Relaxed surfaces of MgSbPd2 (Fm-3m)

Miller indices refer to the conventional cell with roughly a = 6.5 Å. A slab's termination, or an adsorbate's site, needn't be the most stable one. Unless it was free, the lattice is the bulk crystal's, which may come from another functional.

A (110) slab (7 Mg, 14 Pd and 7 Sb atoms), relaxed in r2SCAN:
28
Lattice="4.5894 0 0 0 6.4904 0 0 0 28.0883" pbc="T T F"
Sb 0 3.245 7.011
Mg 0 0 7.152
Pd 2.295 1.727 7.378
Pd 2.295 4.764 7.378
Sb 2.295 0 9.41
Pd 0 1.686 9.401
Pd 0 4.804 9.401
Mg 2.295 3.245 9.552
Mg 0 0 11.71
Sb 0 3.245 11.748
Pd 2.295 1.591 11.781
Pd 2.295 4.899 11.781
Sb 2.295 0 14.044
Pd 0 1.631 14.044
Mg 2.295 3.245 14.044
Pd 0 4.859 14.044
Pd 2.295 1.591 16.308
Sb 0 3.245 16.34
Pd 2.295 4.899 16.308
Mg 0 0 16.378
Mg 2.295 3.245 18.536
Sb 2.295 0 18.679
Pd 0 1.686 18.687
Pd 0 4.804 18.687
Pd 2.295 1.727 20.71
Pd 2.295 4.764 20.71
Mg 0 0 20.936
Sb 0 3.245 21.077

A (111) slab (8 Mg, 16 Pd and 8 Sb atoms), relaxed in r2SCAN:
32
Lattice="4.5894 0 0 0 7.9491 0 0 0 29.309" pbc="T T F"
Sb 0 2.585 7.263
Pd 2.295 1.462 8.288
Pd 0 5.116 8.313
Mg 0 7.852 8.771
Mg 2.295 3.999 8.914
Pd 2.295 6.6 9.961
Pd 0 2.494 10.063
Sb 2.295 1.26 10.92
Sb 0 5.303 10.869
Pd 2.295 3.994 11.794
Pd 0 7.905 11.87
Mg 0 2.629 12.774
Mg 2.295 6.632 12.791
Pd 0 5.298 13.641
Pd 2.295 1.329 13.811
Sb 2.295 4.001 14.64
Sb 0 7.922 14.669
Pd 0 2.646 15.498
Pd 2.295 6.626 15.669
Mg 2.295 1.345 16.535
Mg 0 5.292 16.518
Pd 2.295 4.019 17.439
Pd 0 7.929 17.515
Sb 0 2.715 18.39
Sb 2.295 6.62 18.44
Pd 2.295 1.48 19.246
Pd 0 5.324 19.349
Mg 0 7.925 20.395
Mg 2.295 4.072 20.538
Pd 0 2.512 21.021
Pd 2.295 6.808 20.996
Sb 2.295 1.39 22.046

A (210) slab (16 Mg, 32 Pd and 16 Sb atoms), relaxed in r2SCAN:
64
Lattice="6.4904 0 0 0 14.5131 0 0 0 25.9305" pbc="T T F"
Sb 3.245 14.204 7.001
Mg 0 14.157 7.363
Pd 1.502 5.077 8.242
Pd 4.989 5.077 8.242
Sb 0 2.873 8.261
Pd 1.764 12.365 8.332
Pd 4.726 12.365 8.332
Mg 3.245 3.025 8.485
Sb 3.245 10.079 8.516
Mg 0 10.196 8.652
Pd 1.746 0.854 8.978
Pd 4.745 0.854 8.978
Pd 1.622 8.03 9.433
Pd 4.868 8.03 9.433
Sb 3.245 5.886 10.003
Mg 0 5.849 10.188
Sb 0 12.963 10.278
Mg 3.245 13.175 10.311
Pd 1.472 3.336 10.656
Pd 5.019 3.336 10.656
Pd 1.717 10.857 10.866
Pd 4.773 10.857 10.866
Mg 0 1.196 11.278
Sb 3.245 1.417 11.401
Sb 0 8.707 11.449
Mg 3.245 8.718 11.513
Pd 1.695 6.59 12.309
Pd 4.795 6.59 12.309
Pd 1.732 13.805 12.552
Pd 4.758 13.805 12.552
Mg 3.245 4.317 12.777
Sb 0 4.391 12.806
Sb 3.245 11.574 13.124
Mg 0 11.647 13.153
Pd 1.513 2.16 13.379
Pd 4.977 2.16 13.379
Pd 1.55 9.374 13.622
Pd 4.941 9.374 13.622
Mg 0 7.246 14.418
Sb 0 0.035 14.53
Sb 3.245 7.257 14.482
Mg 3.245 0.256 14.653
Pd 1.528 5.108 15.064
Pd 4.962 5.108 15.064
Pd 1.773 12.629 15.274
Pd 4.717 12.629 15.274
Mg 0 2.79 15.619
Sb 3.245 3.001 15.653
Mg 3.245 10.116 15.742
Sb 0 10.079 15.927
Pd 1.623 7.934 16.498
Pd 4.867 7.934 16.498
Pd 1.5 0.597 16.952
Pd 4.991 0.597 16.952
Mg 3.245 5.768 17.278
Sb 0 5.886 17.415
Mg 0 12.94 17.445
Pd 1.481 3.599 17.599
Pd 5.009 3.599 17.599
Pd 1.743 10.887 17.689
Pd 4.747 10.887 17.689
Sb 3.245 13.091 17.669
Mg 3.245 1.808 18.568
Sb 0 1.76 18.929
